Relaxed structures from a DFT study of interstitial H near the interface of pseudomorphic Si0.5Ge0.5 on Si(001)

They can include metastable forms and reference structures, such as a clean host or a free molecule. Learned potentials proposed many of the starting structures, and made any amorphous part.

A periodic cell (Ge60HSi180, charge -1), relaxed in HSE06:
241
Lattice="12.174 0 0 0 12.174 0 0 0 33.1968" pbc="T T T"
Ge 7.91 0.594 0.689
Si 11.591 1.816 0.676
Si 3.044 3.02 0.734
Si 6.672 4.266 0.67
Ge 10.343 5.47 0.669
Ge 1.833 6.668 0.719
Si 5.463 7.968 0.686
Ge 9.115 9.159 0.701
Ge 0.627 10.309 0.7
Si 4.268 11.573 0.724
Ge 0.025 0.019 2.114
Si 3.652 1.205 2.112
Ge 7.254 2.453 2.105
Ge 10.996 3.626 2.102
Si 2.413 4.812 2.114
Ge 6.07 6.112 2.05
Ge 9.786 7.317 2.132
Si 1.227 8.496 2.126
Si 4.894 9.767 2.094
Si 8.477 10.958 2.125
Si 1.865 0.611 3.517
Si 5.449 1.786 3.51
Ge 9.126 3.042 3.527
Si 0.626 4.256 3.523
Ge 4.228 5.475 3.502
Ge 7.893 6.732 3.525
Si 11.637 7.877 3.522
Ge 3.058 9.156 3.505
Si 6.682 10.361 3.511
Ge 10.316 11.545 3.507
Ge 1.223 2.424 4.945
Ge 4.87 3.612 4.935
Si 0.026 6.063 4.89
Si 3.643 7.312 4.897
Si 7.288 8.565 4.898
Ge 10.994 9.696 4.915
Si 2.462 11.002 4.911
Si 6.082 12.172 4.897
Ge 9.721 1.201 4.987
Ge 8.495 4.88 4.966
Si 7.847 0.615 6.331
Ge 10.386 5.497 6.349
Ge 1.842 6.684 6.311
Ge 5.471 7.907 6.285
Ge 9.125 9.074 6.333
Si 4.267 11.602 6.271
Si 11.57 1.801 6.37
Si 3.048 3.051 6.354
Si 6.685 4.22 6.355
Ge 0.648 10.401 6.351
Ge 3.652 1.212 7.745
Si 7.266 2.417 7.718
Si 10.982 3.623 7.691
Si 2.479 4.857 7.709
Ge 4.847 9.783 7.695
Ge 8.555 10.983 7.722
Si 0.01 0.031 7.787
Ge 6.078 6.056 7.752
Si 9.768 7.296 7.795
Ge 1.139 8.496 7.779
Si 5.483 1.868 9.141
Ge 9.136 3.017 9.079
Ge 0.651 4.196 9.071
Si 4.24 5.441 9.15
Si 7.929 6.704 9.103
Ge 6.699 10.369 9.148
Si 10.391 11.523 9.146
Si 1.818 0.614 9.169
Ge 3.02 9.148 9.156
Ge 11.576 7.71 9.315
Ge 9.742 1.17 10.545
Si 4.824 3.636 10.536
Ge 8.494 4.882 10.507
Si 10.933 9.696 10.518
Si 2.402 10.988 10.527
Ge 6.107 0.066 10.574
Si 1.259 2.426 10.559
Ge 3.68 7.284 10.569
Ge 7.328 8.5 10.563
Si 0.161 5.715 10.828
H 0.581 4.435 11.734
Si 9.139 9.208 11.945
Ge 0.569 10.378 11.919
Ge 4.208 11.609 11.946
Si 7.934 0.631 12.007
Ge 11.596 1.827 11.964
Si 3.038 3.062 11.951
Ge 6.656 4.224 11.952
Ge 10.297 5.506 11.988
Si 1.891 6.689 12.01
Si 5.506 7.888 11.965
Si 3.641 1.272 13.342
Ge 1.228 8.526 13.343
Ge 4.888 9.732 13.335
Si 7.329 2.429 13.381
Ge 10.923 3.658 13.419
Si 2.447 4.864 13.365
Ge 6.052 6.079 13.418
Ge 9.666 7.377 13.376
Si 8.561 10.992 13.351
Si 12.148 12.166 13.373
Ge 1.821 0.625 14.734
Si 0.63 4.284 14.737
Ge 5.474 1.835 14.774
Si 9.088 3.053 14.8
Si 4.215 5.442 14.811
Si 7.898 6.673 14.801
Ge 11.545 7.954 14.796
Ge 3.069 9.091 14.805
Ge 6.737 10.384 14.766
Si 10.356 11.563 14.755
Si 6.082 0.008 16.195
Ge 9.715 1.211 16.172
Ge 1.215 2.482 16.181
Si 4.874 3.672 16.19
Si 8.51 4.867 16.172
Ge 0.011 6.07 16.187
Si 3.657 7.251 16.2
Ge 7.306 8.502 16.201
Si 10.943 9.79 16.185
Ge 2.444 10.967 16.205
Si 6.695 4.272 17.549
Si 7.882 0.597 17.576
Si 11.554 1.837 17.573
Si 3.075 3.06 17.57
Si 10.32 5.461 17.556
Si 1.845 6.701 17.582
Si 5.448 7.9 17.576
Si 9.155 9.146 17.571
Si 0.579 10.361 17.57
Si 4.288 11.58 17.582
Si 12.166 0.013 18.929
Si 3.662 1.23 18.931
Si 7.299 2.443 18.917
Si 10.941 3.654 18.93
Si 2.445 4.873 18.936
Si 6.085 6.085 18.929
Si 9.746 7.303 18.915
Si 1.21 8.531 18.921
Si 4.864 9.738 18.929
Si 8.512 10.955 18.933
Si 1.827 0.616 20.281
Si 5.482 1.837 20.291
Si 9.12 3.043 20.288
Si 0.605 4.263 20.279
Si 4.265 5.48 20.296
Si 7.916 6.702 20.278
Si 11.566 7.907 20.283
Si 3.033 9.142 20.285
Si 6.691 10.339 20.291
Si 10.34 11.573 20.287
Si 6.086 0.002 21.641
Si 9.732 1.22 21.649
Si 1.214 2.439 21.641
Si 8.519 4.875 21.642
Si 0.002 6.086 21.645
Si 3.65 7.312 21.642
Si 7.304 8.518 21.649
Si 10.953 9.739 21.637
Si 2.43 10.965 21.645
Si 4.871 3.657 21.655
Si 7.909 0.607 23.006
Si 11.563 1.829 23.002
Si 3.039 3.046 23.003
Si 6.698 4.266 23.008
Si 10.347 5.479 23.001
Si 1.826 6.698 23.003
Si 5.476 7.914 23.004
Si 9.131 9.13 23.003
Si 0.603 10.351 23
Si 4.259 11.57 23
Si 12.169 0.002 24.361
Si 3.65 1.221 24.36
Si 7.305 2.436 24.363
Si 10.955 3.655 24.363
Si 2.433 4.872 24.362
Si 6.085 6.09 24.366
Si 9.74 7.304 24.362
Si 1.214 8.525 24.359
Si 4.869 9.742 24.358
Si 8.52 10.956 24.363
Si 1.823 0.613 25.717
Si 5.477 1.827 25.718
Si 9.131 3.042 25.722
Si 0.607 4.266 25.721
Si 4.259 5.477 25.721
Si 7.914 6.695 25.722
Si 11.564 7.916 25.722
Si 3.042 9.133 25.715
Si 6.693 10.346 25.72
Si 10.345 11.567 25.723
Si 6.085 0 27.075
Si 9.739 1.218 27.084
Si 1.218 2.44 27.078
Si 4.87 3.65 27.08
Si 8.521 4.867 27.082
Si 12.172 6.091 27.083
Si 3.647 7.305 27.074
Si 7.303 8.52 27.079
Si 10.954 9.742 27.083
Si 2.434 10.96 27.072
Si 7.908 0.608 28.437
Si 11.569 1.828 28.439
Si 3.045 3.046 28.438
Si 6.696 4.255 28.441
Si 10.347 5.477 28.441
Si 1.826 6.701 28.44
Si 5.474 7.906 28.431
Si 9.125 9.132 28.441
Si 0.612 10.353 28.433
Si 4.258 11.566 28.433
Si 0.013 0.004 29.797
Si 3.65 1.218 29.794
Si 7.299 2.427 29.804
Si 10.961 3.651 29.801
Si 2.44 4.874 29.797
Si 6.079 6.081 29.795
Si 9.729 7.302 29.797
Si 1.218 8.532 29.795
Si 4.867 9.734 29.783
Si 8.518 10.961 29.8
Si 11.561 7.918 31.143
Si 6.683 10.348 31.148
Si 10.357 11.572 31.144
Si 1.838 0.605 31.168
Si 5.465 1.827 31.163
Si 9.132 3.035 31.154
Si 0.621 4.253 31.155
Si 4.26 5.479 31.169
Si 7.898 6.694 31.154
Si 3.049 9.133 31.153
Si 9.77 1.219 32.514
Si 1.238 2.433 32.531
Si 4.845 3.646 32.535
Si 8.485 4.853 32.5
Si 0.006 6.09 32.483
Si 3.668 7.319 32.519
Si 7.276 8.521 32.507
Si 10.955 9.745 32.493
Si 2.475 10.956 32.525
Si 6.056 12.164 32.51

A periodic cell (Ge120HSi360, charge +1), relaxed in HSE06:
481
Lattice="12.174 12.174 0 -12.174 12.174 0 0 0 33.1968" pbc="T T T"
Si -0.583 1.818 0.672
Ge -1.831 5.47 0.662
Ge 1.833 6.667 0.713
Si -6.711 7.969 0.686
Si 5.464 7.966 0.684
Ge -3.06 9.164 0.7
Ge 9.116 9.162 0.699
Ge 0.627 10.309 0.698
Si -7.907 11.574 0.725
Si 4.268 11.572 0.725
Ge -4.268 12.771 0.688
Ge 7.908 12.77 0.688
Si -0.584 13.992 0.673
Si -9.131 15.195 0.731
Si 3.044 15.194 0.73
Si -5.503 16.44 0.668
Si 6.671 16.44 0.668
Ge -1.831 17.645 0.664
Ge 1.833 18.843 0.713
Ge 0.63 22.483 0.695
Ge -6.101 6.112 2.047
Ge 6.072 6.111 2.048
Ge -1.178 3.628 2.095
Si 2.412 4.814 2.109
Ge -2.389 7.316 2.123
Si 1.227 8.494 2.12
Si -7.281 9.766 2.093
Si 4.894 9.763 2.091
Si -3.698 10.963 2.124
Si 8.479 10.961 2.122
Ge -12.144 12.193 2.104
Ge 0.024 12.194 2.108
Si -8.522 13.381 2.109
Si 3.652 13.38 2.108
Ge -4.928 14.627 2.105
Ge 7.248 14.627 2.104
Ge -1.179 15.802 2.095
Si 2.412 16.988 2.107
Ge -2.388 19.492 2.127
Si 1.228 20.669 2.12
Si 0.625 4.256 3.517
Ge 4.228 5.474 3.495
Ge -4.277 6.732 3.522
Si -0.539 7.873 3.511
Ge 3.057 9.147 3.501
Ge -9.118 9.152 3.504
Si -5.495 10.365 3.509
Si 6.681 10.361 3.504
Ge -1.859 11.557 3.505
Ge 10.322 11.553 3.498
Si -10.31 12.789 3.511
Si 1.864 12.787 3.509
Si -6.733 13.964 3.515
Si 5.443 13.962 3.512
Ge -3.05 15.217 3.517
Ge 9.126 15.217 3.517
Si 0.626 16.431 3.515
Ge 4.228 17.649 3.493
Ge -4.277 18.905 3.522
Si -0.536 20.052 3.514
Ge 1.224 2.428 4.94
Si 0.023 6.062 4.882
Si 3.645 7.304 4.895
Si -4.891 8.566 4.891
Si 7.284 8.564 4.89
Ge -1.188 9.693 4.894
Si -9.707 11.007 4.9
Si 2.466 11.001 4.894
Si -6.096 12.173 4.896
Si 6.081 12.169 4.889
Ge 1.22 14.599 4.936
Ge -7.314 15.792 4.939
Ge 4.862 15.792 4.935
Si 0.023 18.237 4.88
Si 3.646 19.481 4.893
Ge -1.179 21.873 4.9
Ge -3.679 4.876 4.96
Ge -2.455 13.387 4.988
Ge 9.733 13.383 4.979
Ge -3.681 17.047 4.961
Ge -1.78 5.477 6.344
Ge 1.843 6.656 6.306
Ge -6.703 7.905 6.284
Ge 5.473 7.901 6.283
Ge -3.056 9.089 6.319
Ge 0.641 10.407 6.316
Si -7.91 11.6 6.272
Si 4.268 11.59 6.262
Si -4.331 12.792 6.325
Si 7.858 12.78 6.306
Si 6.684 16.392 6.347
Ge -1.78 17.651 6.341
Ge 1.841 18.838 6.303
Ge -3.052 21.261 6.314
Ge 0.644 22.598 6.33
Si -0.598 1.816 6.372
Si 3.036 3.056 6.362
Si -0.6 13.988 6.369
Si 3.036 15.227 6.354
Si -5.491 16.392 6.351
Si -1.179 3.627 7.722
Si 2.464 4.849 7.744
Ge 1.199 8.519 7.728
Ge -7.322 9.781 7.694
Ge 4.851 9.776 7.692
Ge -3.627 10.99 7.718
Ge 8.554 10.986 7.713
Ge -8.517 13.391 7.741
Ge 3.658 13.382 7.725
Si -4.917 14.588 7.713
Si 7.286 14.58 7.685
Si -1.186 15.799 7.719
Si 2.464 17.023 7.731
Ge -6.094 18.224 7.749
Ge 6.084 18.227 7.747
Ge 1.201 20.699 7.731
Si 0.009 0.042 7.782
Si -2.456 7.278 7.754
Si -0.007 12.195 7.759
Si -2.457 19.45 7.752
Si 4.245 5.439 9.148
Si -4.254 6.695 9.121
Ge -5.476 10.373 9.147
Ge 6.705 10.36 9.139
Si -1.795 11.545 9.137
Si 10.382 11.549 9.135
Si 1.814 12.754 9.12
Si -6.692 14.042 9.145
Si 5.517 14.004 9.099
Ge -3.048 15.189 9.073
Ge 9.131 15.188 9.072
Ge 0.632 16.424 9.143
Si 4.237 17.618 9.138
Si -4.253 18.865 9.118
Ge 0.631 4.239 9.156
Ge -0.65 7.901 9.178
Ge 3.034 9.142 9.17
Ge -9.141 9.155 9.174
Si -10.355 12.798 9.158
Ge -0.651 20.08 9.175
Ge -3.656 4.872 10.512
Si -1.263 9.752 10.549
Si -9.771 11.005 10.533
Si 2.396 10.985 10.527
Ge -2.441 13.356 10.546
Ge 9.741 13.357 10.547
Si 1.213 14.544 10.508
Si -7.343 15.814 10.535
Si 4.908 15.8 10.463
Ge -3.666 17.042 10.512
Si 1.269 2.418 10.572
Si 0.036 6.077 10.56
Ge 3.659 7.257 10.579
Ge -4.857 8.502 10.56
Ge 7.315 8.493 10.561
Ge -6.065 12.241 10.575
Ge 6.122 12.227 10.568
Si 0.02 18.249 10.562
Ge 3.674 19.442 10.579
Si -1.263 21.931 10.55
Si 3.161 14.906 11.725
Ge -1.802 5.497 11.947
Ge 0.582 10.357 11.933
Ge 4.229 11.561 11.932
Ge -1.817 17.675 11.946
Si 1.794 18.894 11.945
Ge 0.574 22.572 11.929
Ge -0.572 1.817 11.97
Si 3.052 3.052 11.96
Si 1.821 6.634 11.968
Si -6.678 7.897 11.97
Si 5.496 7.868 11.964
Si -3.05 9.189 11.959
Si 9.122 9.19 11.957
Ge -7.96 11.612 11.95
Si -4.239 12.794 12.012
Si 7.942 12.791 12.008
Ge -0.578 13.97 11.98
Ge -5.51 16.39 11.955
Ge 6.675 16.391 11.962
H 2.813 16.171 12.63
Ge 1.216 8.481 13.34
Ge -7.286 9.739 13.342
Ge 4.895 9.702 13.345
Ge -1.214 3.662 13.412
Si 2.435 4.848 13.366
Ge 6.057 6.069 13.416
Ge -2.484 7.347 13.364
Si -3.614 10.983 13.357
Si 8.562 10.983 13.359
Si -0.022 12.141 13.387
Si 12.152 12.172 13.394
Si -8.527 13.439 13.356
Si 3.673 13.358 13.384
Si -4.842 14.596 13.379
Si 7.345 14.593 13.378
Ge -1.23 15.834 13.4
Ge 6.061 18.261 13.405
Ge -2.491 19.524 13.368
Ge 1.201 20.714 13.359
Si 2.326 17.338 13.601
Ge -10.347 12.801 14.749
Ge 1.811 12.785 14.75
Si -3.07 3.068 14.785
Si 0.639 4.279 14.765
Si 4.21 5.452 14.799
Si -4.265 6.666 14.796
Ge -0.635 7.949 14.808
Ge 3.06 9.073 14.796
Ge -5.437 10.384 14.775
Ge 6.736 10.382 14.773
Si -1.823 11.557 14.763
Si 10.353 11.565 14.762
Ge -6.694 14.009 14.781
Ge 5.498 14.015 14.783
Si -3.08 15.238 14.785
Si 0.565 16.451 14.83
Si -4.271 18.84 14.797
Ge -0.646 20.137 14.812
Ge 3.067 21.272 14.804
Si 4.261 17.681 14.868
Ge 1.22 2.474 16.201
Si -3.659 4.866 16.171
Ge 0.011 6.072 16.199
Si 3.653 7.248 16.203
Ge -4.857 8.499 16.197
Ge 7.313 8.497 16.2
Si -1.231 9.789 16.194
Ge 2.444 10.948 16.21
Ge -9.734 10.967 16.214
Si -6.09 12.183 16.202
Si 6.084 12.179 16.205
Ge -2.451 13.393 16.164
Ge 9.723 13.397 16.167
Ge 1.228 14.634 16.214
Si -7.311 15.848 16.183
Si 4.861 15.842 16.196
Si -3.663 17.041 16.172
Ge -0.015 18.28 16.238
Si 3.659 19.473 16.245
Si -1.237 21.974 16.201
Si -5.485 16.445 17.542
Si 6.695 16.448 17.546
Si -0.62 1.836 17.584
Si -1.854 5.458 17.565
Si 1.846 6.698 17.592
Si -6.704 7.915 17.599
Si 5.452 7.893 17.574
Si -3.017 9.144 17.578
Si 0.578 10.356 17.579
Si -7.883 11.578 17.587
Si 4.289 11.572 17.585
Si -4.286 12.778 17.573
Si 7.889 12.78 17.575
Si -0.625 14.006 17.587
Si -9.095 15.235 17.581
Si 3.079 15.234 17.594
Si -1.876 17.638 17.587
Si 1.846 18.88 17.608
Si -3.024 21.321 17.582
Si 0.578 22.534 17.581
Si -0.008 0.012 18.938
Si -1.233 3.653 18.939
Si 2.445 4.871 18.945
Si -6.085 6.084 18.934
Si -2.426 7.302 18.921
Si 1.212 8.528 18.93
Si -7.303 9.748 18.945
Si 4.868 9.731 18.93
Si -3.658 10.959 18.932
Si 8.513 10.961 18.936
Si -0.007 12.182 18.939
Si -8.511 13.402 18.936
Si 3.664 13.394 18.94
Si -4.879 14.619 18.916
Si 7.295 14.619 18.919
Si -1.233 15.827 18.942
Si -6.087 18.256 18.93
Si -2.437 19.485 18.935
Si 1.208 20.712 18.94
Si 2.444 17.048 18.953
Si 0.605 4.262 20.287
Si 4.267 5.479 20.301
Si -4.255 6.7 20.285
Si -0.606 7.905 20.29
Si -9.135 9.144 20.295
Si 3.037 9.14 20.289
Si -5.474 10.348 20.3
Si 6.692 10.341 20.293
Si -1.834 11.571 20.294
Si 10.34 11.573 20.294
Si -10.346 12.79 20.287
Si 1.827 12.788 20.289
Si -6.691 14.01 20.295
Si 5.483 14.009 20.297
Si -3.059 15.217 20.293
Si 9.118 15.218 20.293
Si 0.604 16.436 20.292
Si 4.27 17.655 20.306
Si -4.266 18.876 20.29
Si -0.61 20.083 20.297
Si 1.214 2.438 21.647
Si -3.654 4.874 21.648
Si 3.652 7.311 21.647
Si -1.221 9.737 21.643
Si 2.432 10.963 21.65
Si -6.085 12.18 21.65
Si 6.087 12.174 21.647
Si 1.215 14.611 21.649
Si -3.655 17.048 21.648
Si -1.223 21.915 21.647
Si 0.003 6.084 21.651
Si -4.867 8.519 21.651
Si 7.302 8.522 21.655
Si -9.742 10.967 21.652
Si -2.444 13.394 21.653
Si 9.73 13.395 21.653
Si -7.302 15.829 21.658
Si 4.872 15.828 21.661
Si 0.001 18.26 21.654
Si 3.652 19.487 21.65
Si -0.612 1.829 23.006
Si 3.04 3.046 23.007
Si -1.826 5.478 23.007
Si 1.828 6.698 23.007
Si -6.695 7.916 23.009
Si 5.475 7.916 23.01
Si -3.042 9.129 23.008
Si 9.129 9.13 23.01
Si 0.604 10.35 23.004
Si -7.913 11.571 23.006
Si 4.259 11.57 23.006
Si -4.263 12.783 23.014
Si 7.909 12.78 23.011
Si -0.613 14.002 23.006
Si 3.04 15.22 23.009
Si -5.476 16.439 23.013
Si 6.699 16.439 23.013
Si -1.828 17.652 23.008
Si 1.828 18.872 23.009
Si 0.604 22.526 23.006
Si -0.005 0.003 24.365
Si -1.218 3.654 24.367
Si 2.435 4.872 24.365
Si -6.088 6.09 24.369
Si 6.086 6.09 24.369
Si -2.433 7.303 24.367
Si 1.215 8.524 24.363
Si -7.305 9.743 24.362
Si 4.868 9.743 24.364
Si -3.653 10.954 24.367
Si 8.52 10.956 24.369
Si -0.005 12.175 24.364
Si -8.524 13.395 24.364
Si 3.65 13.394 24.365
Si -4.868 14.611 24.369
Si 7.305 14.609 24.367
Si -1.219 15.827 24.367
Si 2.434 17.046 24.367
Si -2.435 19.478 24.367
Si 1.214 20.7 24.364
Si -3.042 3.041 25.726
Si 0.608 4.266 25.724
Si 4.26 5.477 25.724
Si -4.259 6.694 25.726
Si -0.609 7.915 25.726
Si -9.132 9.133 25.718
Si 3.041 9.133 25.719
Si -5.48 10.346 25.723
Si 6.693 10.347 25.724
Si -1.829 11.566 25.726
Si 10.345 11.567 25.727
Si -10.35 12.788 25.72
Si 1.823 12.787 25.72
Si -6.697 14.001 25.722
Si 5.477 14.001 25.722
Si -3.042 15.216 25.727
Si 0.607 16.44 25.724
Si 4.26 17.651 25.725
Si -4.26 18.869 25.726
Si -0.61 20.09 25.726
Si 1.218 2.44 27.08
Si -3.652 4.866 27.084
Si -0.001 6.091 27.085
Si 3.648 7.305 27.076
Si -4.871 8.52 27.081
Si 7.303 8.521 27.082
Si -1.22 9.741 27.085
Si -9.74 10.961 27.074
Si 2.433 10.96 27.075
Si -6.089 12.174 27.078
Si 6.085 12.174 27.078
Si -2.435 13.391 27.087
Si 9.739 13.391 27.087
Si 1.217 14.614 27.08
Si -7.303 15.825 27.082
Si 4.871 15.825 27.082
Si -3.652 17.041 27.085
Si -0.001 18.265 27.085
Si 3.648 19.479 27.076
Si -1.22 21.915 27.085
Si -0.604 1.828 28.44
Si 3.045 3.047 28.439
Si -1.827 5.477 28.442
Si 1.826 6.701 28.442
Si -6.699 7.906 28.432
Si 5.474 7.906 28.433
Si -3.049 9.132 28.443
Si 9.125 9.132 28.443
Si 0.611 10.354 28.436
Si -7.916 11.566 28.434
Si 4.258 11.566 28.435
Si -4.267 12.782 28.439
Si 7.907 12.782 28.439
Si -0.605 14.002 28.441
Si 3.045 15.22 28.439
Si -5.478 16.429 28.443
Si 6.696 16.429 28.443
Si -1.827 17.651 28.443
Si 1.826 18.875 28.441
Si 0.612 22.528 28.434
Si -1.214 3.651 29.8
Si 2.44 4.875 29.797
Si 6.079 6.081 29.795
Si -2.445 7.302 29.797
Si 1.218 8.532 29.796
Si -7.306 9.734 29.782
Si 4.867 9.734 29.784
Si -3.656 10.961 29.8
Si 8.518 10.961 29.801
Si -12.161 12.178 29.797
Si 0.012 12.178 29.798
Si -8.524 13.392 29.794
Si 3.65 13.392 29.795
Si -4.876 14.601 29.805
Si 7.298 14.601 29.805
Si -1.214 15.825 29.801
Si 2.44 17.049 29.797
Si 6.079 18.255 29.795
Si -2.444 19.477 29.798
Si 1.219 20.707 29.795
Si -0.614 7.919 31.142
Si -5.492 10.348 31.148
Si 6.683 10.348 31.148
Si -1.819 11.574 31.145
Si 10.356 11.573 31.145
Si -0.613 20.093 31.141
Si 0.621 4.254 31.153
Si 4.26 5.479 31.168
Si -4.276 6.695 31.155
Si -9.123 9.133 31.152
Si 3.05 9.133 31.154
Si -10.336 12.78 31.168
Si 1.838 12.779 31.168
Si -6.71 14.001 31.164
Si 5.465 14.001 31.164
Si -3.043 15.21 31.154
Si 9.131 15.209 31.153
Si 0.621 16.428 31.154
Si 4.26 17.653 31.168
Si -4.276 18.868 31.154
Si 1.238 2.434 32.528
Si -3.69 4.852 32.497
Si 0.006 6.09 32.479
Si 3.669 7.318 32.516
Si -4.897 8.523 32.507
Si 7.277 8.522 32.506
Si -1.219 9.746 32.491
Si -9.697 10.957 32.523
Si 2.475 10.957 32.524
Si -6.12 12.163 32.509
Si 6.055 12.163 32.509
Si -2.407 13.394 32.514
Si 9.768 13.394 32.513
Si 1.238 14.608 32.528
Si -7.33 15.82 32.534
Si 4.845 15.82 32.534
Si -3.69 17.027 32.498
Si 0.006 18.265 32.48
Si 3.67 19.493 32.516
Si -1.218 21.92 32.491
